Relaxed crystal structures

La2ZnTiO6 (I4/m), relaxed in r2SCAN:
{"group": "I4/m", "cell": {"a": 5.555, "c": 7.921}, "sites": [["La", "4d", 0, 0.5, 0.25], ["Zn", "2a", 0, 0, 0], ["Ti", "2b", 0, 0, 0.5], ["O", "4e", 0, 0, 0.2561], ["O", "8h", 0.3206, 0.1969, 0]]}

Ac2ZnTiO6 (Fm-3m), relaxed in r2SCAN:
{"group": "Fm-3m", "cell": {"a": 7.982}, "sites": [["Ac", "8c", 0.25, 0.25, 0.25], ["Zn", "4a", 0, 0, 0], ["Ti", "4b", 0.5, 0.5, 0.5], ["O", "24e", 0.2569, 0, 0]]}

Ra2ZnWO6 (Fm-3m), relaxed in r2SCAN:
{"group": "Fm-3m", "cell": {"a": 8.247}, "sites": [["Ra", "8c", 0.25, 0.25, 0.25], ["Zn", "4a", 0, 0, 0], ["W", "4b", 0.5, 0.5, 0.5], ["O", "24e", 0.2651, 0, 0]]}

Ac2ZnHfO6 (I4/m), relaxed in r2SCAN:
{"group": "I4/m", "cell": {"a": 5.776, "c": 8.23}, "sites": [["Ac", "4d", 0, 0.5, 0.25], ["Zn", "2a", 0, 0, 0], ["Hf", "2b", 0, 0, 0.5], ["O", "4e", 0, 0, 0.2503], ["O", "8h", 0.3134, 0.1939, 0]]}
